Relaxed structures from a DFT study of one added water molecule (whole or as two hydroxyls) in amorphous In-Zn oxide (In:Zn = 1:1)

They can include metastable forms and reference structures, such as a clean host or a free molecule. Learned potentials proposed many of the starting structures, and made any amorphous part.

A periodic cell (H2In36O91Zn36), relaxed in r2SCAN:
165
Lattice="12.8171 0 0 0 12.8171 0 0 0 12.8171" pbc="T T T"
O 6.658 0.467 0.111
O 12.79 1.146 0.081
In 1.927 2.156 0.206
O 1.333 5.942 0.171
O 11.202 6.124 0.286
Zn 6.819 7.26 0.286
O 12.744 8.891 0.335
O 4.52 10.379 0.502
O 4.028 2.574 0.575
In 8.021 2.059 0.71
O 9.779 3.262 0.693
O 7.405 9.096 0.811
In 5.597 4.331 0.926
Zn 11.397 10.088 0.874
O 1.083 11.342 0.927
O 7.356 5.517 1.027
In 6.392 11.299 1.047
Zn 0.068 7.079 1.064
In 3.137 11.878 1.215
Zn 9.615 12.22 1.173
O 2.685 7.958 1.343
Zn 2.605 4.952 1.419
In 9.605 5.123 1.511
Zn 1.377 9.445 1.581
O 1.264 3.594 1.716
O 11.348 11.846 1.887
In 0.299 0.188 2.119
O 2.341 0.868 2.101
O 6.372 2.706 2.115
H 5 6.487 2.142
O 5.609 7.258 2.077
In 4.301 8.93 2.144
O 8.216 11.317 2.137
O 4.967 12.485 2.284
In 4.451 1.728 2.446
O 4.225 4.958 2.54
O 9.12 7.019 2.491
In 8.421 9.141 2.591
O 10.578 9.328 2.604
O 8.744 1.406 2.792
O 2.774 10.308 2.789
O 0.246 7.768 2.904
Zn 7.344 6.098 3.014
O 11.267 5.077 3.13
O 5.871 9.816 3.203
In 11.072 7.35 3.349
In 0.076 3.686 3.373
O 8.447 4.465 3.399
O 12.251 1.621 3.474
Zn 8.22 12.565 3.644
Zn 7.526 2.769 3.691
In 11.326 10.918 3.787
Zn 10.348 1.524 3.924
Zn 5.128 11.452 3.966
Zn 1.728 7.506 4.085
O 0.436 11.779 4.069
O 4.228 2.149 4.395
In 4.171 5.607 4.49
O 3.743 7.757 4.519
Zn 2.062 10.708 4.545
O 2.007 5.599 4.622
O 6.259 6.443 4.61
Zn 5.898 8.368 4.565
O 8.173 8.897 4.632
O 10.019 12.404 4.563
O 6.824 12.064 4.827
In 9.87 4.899 4.874
Zn 0.172 0.59 5.153
Zn 3.388 0.675 5.197
O 10.504 6.851 5.267
O 3.718 11.622 5.3
O 10.163 2.852 5.395
O 0.042 3.667 5.436
O 7.026 2.13 5.509
O 1.444 9.055 5.518
O 11.142 9.933 5.592
Zn 7.399 10.399 5.606
O 1.756 1.226 5.905
Zn 5.195 2.698 5.971
O 5.734 9.517 6.19
O 4.925 4.596 6.279
In 9.509 8.443 6.271
Zn 7.17 0.279 6.399
O 8.401 4.843 6.455
In 1.174 5.038 6.48
In 6.722 5.975 6.621
In 3.245 8.239 6.553
In 10.314 11.912 6.637
O 11.879 0.533 6.779
In 8.51 2.821 6.84
In 12.668 9.392 6.911
In 11.764 2.707 6.963
O 8.773 10.471 6.992
Zn 4.696 11.108 6.995
O 8.915 0.611 7.243
O 4.365 1.562 7.368
O 4.995 7.004 7.421
O 7.879 7.613 7.432
O 2.265 6.58 7.461
O 11.054 8.206 7.737
In 2.305 1.682 7.806
O 3.478 9.849 7.781
O 6.254 12.001 7.83
O 12.362 4.872 7.874
Zn 6.047 8.662 7.851
O 2.301 3.853 7.976
In 3.929 5.236 8.098
O 11.627 11.012 8.181
O 10.145 2.992 8.253
Zn 5.766 0.967 8.566
O 0.305 2.057 8.571
O 7.235 2.335 8.603
O 0.906 8.814 8.582
Zn 7.896 10.978 8.676
In 11.813 6.69 8.933
O 2.031 12.687 8.944
In 12.652 12.743 8.976
In 9.207 1.347 9.279
H 4.595 2.885 9.279
Zn 10.786 9.593 9.273
Zn 1.903 7.217 9.415
In 2.185 10.315 9.386
O 6.844 5.679 9.548
In 8.239 7.325 9.507
O 4.817 3.767 9.611
In 0.692 3.866 9.585
O 6.215 8.579 9.715
O 8.88 9.508 9.685
O 9.996 6.05 9.802
Zn 10.21 4.157 9.855
O 3.558 6.138 10.03
O 8.405 12.365 10.006
O 11.074 0.623 10.242
In 7.063 3.719 10.218
O 0.541 5.949 10.178
Zn 5.398 6.826 10.241
O 3.882 10.968 10.328
Zn 3.421 0.001 10.448
O 5.21 0.847 10.431
O 11.496 8.269 10.545
O 0.452 11.089 10.561
O 9.005 2.892 10.737
O 2.184 8.542 10.936
O 11.83 3.74 11.021
O 1.989 3.211 11.144
Zn 3.505 4.346 11.062
Zn 6.813 12.631 11.063
Zn 0.281 9.126 11.248
Zn 10.018 12.146 11.212
In 5.049 9.659 11.285
Zn 10.373 7.045 11.634
O 8.445 7.453 11.651
O 6.751 10.814 11.706
In 8.41 9.544 11.776
Zn 12.682 5.2 12
O 5.127 7.701 12.02
Zn 0.81 12.252 12.026
In 10.997 2.145 12.131
O 2.656 0.261 12.192
Zn 5.223 1.692 12.183
O 6.551 3.192 12.158
In 3.032 7.128 12.274
O 10.026 10.683 12.426
O 9.524 0.708 12.628
O 3.988 5.23 12.691

A periodic cell (H2In36O91Zn36), relaxed in HSE06:
165
Lattice="12.8171 0 0 0 12.8171 0 0 0 12.8171" pbc="T T T"
O 6.688 0.475 0.131
O 12.791 1.157 0.095
In 1.925 2.158 0.219
O 1.343 5.944 0.168
O 11.202 6.115 0.28
Zn 6.823 7.272 0.288
O 12.74 8.895 0.34
O 4.543 10.419 0.493
O 4.023 2.565 0.588
In 8.028 2.067 0.725
O 9.765 3.275 0.688
O 7.43 9.097 0.82
In 5.596 4.339 0.922
Zn 11.382 10.074 0.889
O 1.1 11.358 0.924
O 7.341 5.526 1.031
In 6.406 11.317 1.046
Zn 0.075 7.078 1.062
In 3.144 11.897 1.221
Zn 9.632 12.211 1.167
O 2.703 7.986 1.299
Zn 2.608 4.94 1.41
In 9.609 5.122 1.523
Zn 1.406 9.461 1.526
O 1.263 3.587 1.738
O 11.359 11.835 1.899
In 0.3 0.182 2.119
O 2.34 0.86 2.123
O 6.372 2.72 2.11
H 4.987 6.502 2.139
O 5.59 7.273 2.074
In 4.318 8.957 2.08
O 8.219 11.317 2.129
O 4.973 12.499 2.276
In 4.472 1.734 2.441
O 4.226 4.977 2.541
O 9.135 7.014 2.481
In 8.434 9.14 2.595
O 10.583 9.324 2.624
O 8.739 1.416 2.805
O 2.789 10.306 2.764
O 0.225 7.708 2.916
Zn 7.337 6.106 3.009
O 11.252 5.051 3.146
O 5.854 9.808 3.201
In 0.058 3.671 3.378
O 8.438 4.474 3.398
In 11.061 7.338 3.36
O 12.248 1.613 3.468
Zn 8.24 12.557 3.639
Zn 7.52 2.774 3.7
In 11.33 10.916 3.796
Zn 10.345 1.528 3.941
Zn 5.152 11.46 3.957
Zn 1.698 7.497 4.122
O 0.436 11.774 4.066
O 4.247 2.11 4.391
In 4.153 5.616 4.488
Zn 2.067 10.686 4.521
O 6.245 6.461 4.599
O 3.727 7.747 4.58
Zn 5.803 8.374 4.566
O 8.217 8.91 4.623
O 10.034 12.401 4.569
O 2.003 5.598 4.65
O 6.847 12.057 4.826
In 9.84 4.899 4.876
Zn 3.316 0.656 5.101
Zn 0.162 0.588 5.155
O 10.474 6.842 5.261
O 3.722 11.624 5.274
O 10.156 2.869 5.406
O 0.072 3.623 5.438
O 7.017 2.139 5.528
O 1.43 9.056 5.524
O 11.15 9.941 5.598
Zn 7.41 10.381 5.597
O 1.755 1.179 5.934
Zn 5.168 2.692 5.987
O 5.753 9.519 6.196
O 4.9 4.608 6.253
In 9.509 8.442 6.272
Zn 7.177 0.283 6.395
O 8.362 4.831 6.44
In 1.173 5.013 6.486
In 6.71 5.987 6.587
In 3.202 8.231 6.589
In 10.316 11.916 6.639
O 11.867 0.542 6.778
In 8.503 2.823 6.849
In 12.66 9.401 6.913
In 11.758 2.71 6.964
O 8.785 10.476 6.992
Zn 4.7 11.096 6.968
O 8.923 0.611 7.251
O 5.002 6.981 7.432
O 7.888 7.596 7.438
O 4.368 1.691 7.493
O 2.258 6.565 7.466
O 11.067 8.192 7.72
In 2.305 1.684 7.81
Zn 6.043 8.635 7.849
O 3.491 9.842 7.786
O 6.244 12.024 7.818
O 12.355 4.87 7.856
O 2.285 3.857 7.983
In 3.92 5.234 8.088
O 10.141 2.996 8.244
O 11.634 11.018 8.176
O 0.933 8.825 8.546
Zn 5.773 0.969 8.605
O 0.304 2.06 8.562
O 7.252 2.337 8.618
Zn 7.917 11.003 8.669
In 11.791 6.669 8.917
O 2.024 12.702 8.955
In 12.655 12.744 8.97
H 4.609 2.939 9.111
In 9.218 1.357 9.277
Zn 10.783 9.575 9.256
Zn 1.882 7.194 9.418
In 2.186 10.296 9.389
In 8.229 7.326 9.516
O 4.818 3.771 9.564
In 0.685 3.852 9.586
O 6.864 5.682 9.626
O 6.213 8.579 9.718
O 8.88 9.513 9.689
O 9.988 6.048 9.792
Zn 10.211 4.15 9.862
O 3.556 6.129 10.025
O 8.413 12.384 10.008
O 11.082 0.623 10.229
In 7.063 3.715 10.224
O 0.513 5.927 10.157
Zn 5.392 6.825 10.247
O 3.853 10.939 10.36
O 5.221 0.81 10.466
O 11.506 8.254 10.522
Zn 3.425 12.799 10.461
O 0.468 11.088 10.559
O 9.002 2.891 10.731
O 2.163 8.511 10.926
O 11.829 3.726 11.026
Zn 3.51 4.329 11.036
Zn 6.835 12.633 11.086
O 1.968 3.227 11.165
Zn 0.274 9.122 11.247
Zn 10.016 12.167 11.217
In 5.074 9.666 11.281
Zn 10.377 7.038 11.622
O 8.459 7.476 11.647
O 6.767 10.81 11.718
In 8.422 9.55 11.777
Zn 12.687 5.2 11.995
O 5.116 7.721 12.023
Zn 0.828 12.258 12.024
In 11.002 2.154 12.147
O 2.663 0.276 12.207
Zn 5.238 1.692 12.197
O 6.55 3.195 12.16
In 3.035 7.114 12.258
O 10.028 10.689 12.424
O 9.544 0.724 12.643
O 3.995 5.218 12.674

A periodic cell (H2In36O91Zn36), relaxed in r2SCAN:
165
Lattice="12.8171 0 0 0 12.8171 0 0 0 12.8171" pbc="T T T"
O 12.749 1.1 0.045
O 6.626 0.5 0.07
Zn 6.741 7.445 0.069
In 1.867 2.139 0.17
O 1.243 6.004 0.163
O 11.248 6.144 0.241
H 7.789 5.353 0.256
O 12.689 8.919 0.304
O 4.436 10.387 0.505
O 3.967 2.535 0.562
In 7.998 2.037 0.778
O 7.311 9.17 0.781
Zn 11.365 10.15 0.833
O 9.919 3.085 0.872
O 0.988 11.343 0.906
In 5.358 4.344 0.991
In 6.314 11.348 0.992
Zn 12.774 7.116 1.068
O 6.699 5.927 1.207
In 3.049 11.886 1.185
Zn 9.522 12.217 1.157
Zn 2.438 4.945 1.344
O 2.666 7.919 1.327
O 1.108 3.568 1.638
In 9.991 5.027 1.601
Zn 1.273 9.442 1.587
O 11.256 11.888 1.893
In 0.225 0.191 2.109
O 2.265 0.865 2.077
O 6.294 2.73 2.145
O 8.113 11.336 2.144
In 4.13 8.958 2.186
O 4.903 12.463 2.285
In 4.359 1.718 2.448
O 9.181 6.974 2.473
In 8.375 9.137 2.533
O 10.484 9.38 2.505
O 3.957 4.727 2.551
O 8.666 1.372 2.841
O 2.643 10.327 2.773
O 0.172 7.853 2.876
Zn 7.472 6.04 2.999
O 5.774 9.667 3.122
O 8.504 4.389 3.256
O 11.385 5.069 3.251
O 12.216 1.628 3.486
In 0.193 3.683 3.463
In 11.031 7.558 3.522
Zn 7.463 2.757 3.703
Zn 8.145 12.536 3.701
In 11.245 10.918 3.784
Zn 10.311 1.542 3.886
Zn 5.12 11.397 3.939
Zn 1.612 7.497 4.077
O 0.335 11.772 4.072
O 4.035 2.085 4.388
In 4.034 5.589 4.372
O 6.185 6.429 4.41
O 3.64 7.704 4.398
O 1.808 5.552 4.534
Zn 5.989 8.35 4.56
O 8.076 8.927 4.588
Zn 1.973 10.749 4.559
O 9.968 12.384 4.597
In 9.823 4.863 4.833
O 6.735 12.061 4.867
Zn 0.086 0.643 5.147
Zn 3.399 0.56 5.264
O 10.374 6.777 5.303
O 11.189 9.453 5.253
O 3.714 11.494 5.276
O 10.123 2.853 5.406
O 6.916 2.123 5.503
O 0.222 3.403 5.52
O 1.429 9.037 5.496
Zn 7.317 10.43 5.711
Zn 5.086 2.739 5.846
O 1.712 0.742 6.038
O 5.65 9.432 6.137
O 4.816 4.625 6.157
In 9.432 8.431 6.245
O 8.242 4.814 6.296
Zn 6.87 0.323 6.538
In 1.13 5.014 6.475
In 6.623 6.004 6.485
In 3.231 8.214 6.48
In 10.165 12.083 6.688
O 11.766 0.608 6.791
In 8.412 2.829 6.829
In 12.587 9.342 6.821
O 8.827 10.469 6.929
In 11.676 2.761 7.011
Zn 4.624 11.056 7.024
O 4.294 1.509 7.216
O 8.724 0.675 7.283
O 2.255 6.546 7.392
O 4.952 6.968 7.38
O 7.79 7.616 7.373
O 10.964 8.207 7.723
In 2.224 1.667 7.763
O 12.278 4.884 7.813
Zn 5.936 8.66 7.849
O 3.44 9.757 7.806
O 6.227 11.798 7.783
O 2.253 3.826 7.958
O 11.582 11.001 8.017
In 3.925 5.165 8.104
O 10.027 3.032 8.273
O 0.805 8.788 8.528
O 0.244 2.071 8.567
O 7.188 2.498 8.637
Zn 7.803 10.986 8.63
Zn 5.296 1.921 8.784
In 11.734 6.707 8.93
In 12.577 12.752 8.922
O 1.95 12.702 8.963
Zn 10.747 9.611 9.211
In 9.051 1.43 9.339
Zn 1.855 7.219 9.331
In 2.079 10.308 9.339
O 4.82 3.751 9.544
In 8.183 7.399 9.459
In 0.655 3.86 9.576
O 6.799 5.806 9.608
O 8.824 9.569 9.611
O 6.124 8.632 9.707
O 9.909 6.078 9.793
Zn 10.149 4.185 9.869
O 3.479 6.167 9.992
O 8.343 12.386 9.992
O 0.487 5.947 10.119
O 10.99 0.658 10.183
Zn 5.288 6.881 10.192
In 6.943 3.867 10.27
O 3.746 10.986 10.313
Zn 3.356 0.03 10.421
O 5.123 0.905 10.437
O 11.38 8.273 10.533
O 0.322 11.08 10.5
O 8.903 3.004 10.824
O 2.088 8.542 10.891
Zn 6.688 12.662 10.942
O 11.769 3.739 11.009
Zn 3.545 4.263 10.96
O 1.928 3.242 11.147
Zn 0.186 9.095 11.208
Zn 9.963 12.186 11.174
In 4.927 9.703 11.26
O 8.344 7.614 11.602
Zn 10.226 7.002 11.653
In 8.342 9.678 11.696
O 6.634 10.866 11.66
Zn 12.668 5.201 11.951
O 4.998 7.753 12.012
Zn 0.745 12.214 11.979
In 11.001 2.106 12.148
O 2.575 0.239 12.169
Zn 5.226 1.752 12.182
H 8.714 4.281 12.231
In 2.93 7.1 12.203
O 6.521 3.31 12.256
O 9.97 10.733 12.404
O 9.455 0.708 12.601
O 3.833 5.199 12.626
O 8.672 5.188 12.598

A periodic cell (H2In36O91Zn36), relaxed in HSE06:
165
Lattice="12.8171 0 0 0 12.8171 0 0 0 12.8171" pbc="T T T"
O 6.644 0.516 0.058
O 12.749 1.109 0.057
Zn 6.748 7.452 0.063
In 1.866 2.142 0.18
O 1.256 6.007 0.176
O 11.252 6.135 0.239
H 7.784 5.368 0.274
O 12.678 8.923 0.316
O 4.456 10.441 0.474
O 3.964 2.537 0.572
In 8.002 2.049 0.775
O 7.318 9.178 0.783
Zn 11.331 10.129 0.841
O 9.899 3.105 0.852
O 1.009 11.352 0.896
In 5.359 4.353 0.998
In 6.33 11.385 0.967
Zn 12.776 7.113 1.074
O 6.693 5.933 1.204
In 3.053 11.912 1.172
Zn 9.541 12.218 1.159
O 2.685 7.949 1.308
Zn 2.447 4.94 1.36
In 9.988 5.035 1.604
Zn 1.289 9.454 1.558
O 1.123 3.559 1.665
O 11.27 11.872 1.901
In 0.232 0.173 2.106
O 2.261 0.862 2.07
O 6.3 2.732 2.128
In 4.154 9.018 2.089
O 8.106 11.344 2.126
O 4.91 12.469 2.265
In 4.375 1.715 2.438
O 9.193 6.975 2.469
In 8.354 9.145 2.542
O 10.459 9.39 2.521
O 3.976 4.762 2.563
O 2.664 10.337 2.747
O 8.671 1.372 2.836
O 0.151 7.817 2.895
Zn 7.47 6.05 2.998
O 5.755 9.649 3.117
O 11.363 5.016 3.246
O 8.498 4.399 3.259
In 0.146 3.636 3.45
O 12.21 1.597 3.481
In 11.01 7.577 3.527
Zn 7.466 2.758 3.695
Zn 8.157 12.531 3.691
In 11.248 10.911 3.79
Zn 10.306 1.533 3.906
Zn 5.131 11.403 3.926
Zn 1.604 7.5 4.11
O 0.339 11.751 4.069
O 4.085 2.056 4.371
In 4.029 5.595 4.393
O 6.183 6.432 4.416
O 3.662 7.702 4.486
Zn 1.996 10.726 4.542
O 1.839 5.58 4.589
Zn 5.849 8.339 4.568
O 8.086 8.913 4.58
O 9.979 12.37 4.603
In 9.814 4.859 4.827
O 6.754 12.044 4.859
Zn 0.087 0.605 5.15
O 11.194 9.444 5.249
Zn 3.398 0.569 5.277
O 10.354 6.771 5.284
O 3.721 11.505 5.262
O 10.116 2.858 5.411
O 6.929 2.124 5.508
O 0.189 3.435 5.505
O 1.422 9.039 5.508
Zn 7.33 10.399 5.687
Zn 5.091 2.736 5.846
O 1.711 0.818 6.015
O 4.811 4.624 6.159
In 9.427 8.419 6.24
O 5.674 9.432 6.154
O 8.231 4.807 6.288
Zn 6.896 0.308 6.525
In 1.132 5 6.485
In 6.624 6.004 6.465
In 3.189 8.192 6.529
In 10.167 12.083 6.69
O 11.764 0.605 6.788
In 8.411 2.834 6.832
In 12.577 9.339 6.819
O 8.842 10.466 6.92
In 11.676 2.757 7.002
Zn 4.637 11.033 7.004
O 4.276 1.532 7.228
O 8.741 0.677 7.285
O 2.252 6.525 7.422
O 4.964 6.936 7.398
O 7.803 7.593 7.386
O 10.972 8.187 7.705
In 2.214 1.674 7.762
O 12.282 4.884 7.811
Zn 5.941 8.623 7.849
O 3.444 9.748 7.811
O 6.231 11.799 7.778
O 2.245 3.823 7.97
O 11.588 10.999 8.004
In 3.923 5.154 8.109
O 10.031 3.032 8.26
O 0.819 8.79 8.5
O 0.234 2.076 8.557
O 7.191 2.504 8.635
Zn 7.819 11.001 8.616
Zn 5.295 1.929 8.79
In 11.72 6.69 8.921
In 12.575 12.75 8.915
O 1.935 12.719 8.953
Zn 10.739 9.59 9.189
In 9.062 1.442 9.33
Zn 1.837 7.192 9.349
In 2.075 10.278 9.343
O 4.823 3.761 9.548
In 8.179 7.393 9.47
In 0.643 3.846 9.58
O 8.821 9.57 9.613
O 6.813 5.811 9.682
O 6.121 8.629 9.713
O 9.907 6.075 9.787
Zn 10.153 4.176 9.873
O 3.481 6.158 9.999
O 8.343 12.412 9.983
O 0.461 5.924 10.114
O 10.995 0.652 10.168
Zn 5.284 6.881 10.208
In 6.942 3.863 10.271
O 3.713 10.961 10.335
Zn 3.349 0.014 10.415
O 5.11 0.905 10.441
O 11.389 8.262 10.514
O 0.339 11.078 10.494
O 8.89 3.006 10.806
O 2.066 8.512 10.891
Zn 6.687 12.674 10.93
O 11.768 3.723 11.018
Zn 3.532 4.273 10.964
O 1.907 3.262 11.167
Zn 0.177 9.095 11.216
In 4.953 9.714 11.24
Zn 9.944 12.211 11.176
Zn 10.235 6.998 11.644
O 8.358 7.632 11.601
In 8.346 9.682 11.693
O 6.648 10.872 11.652
Zn 12.679 5.202 11.954
O 4.988 7.785 12.024
Zn 0.758 12.222 11.973
O 2.577 0.259 12.167
Zn 5.233 1.766 12.183
In 11.009 2.113 12.167
In 2.933 7.096 12.207
O 6.519 3.319 12.255
H 8.707 4.303 12.251
O 9.961 10.74 12.396
O 9.473 0.724 12.613
O 3.842 5.206 12.634
O 8.663 5.202 12.62
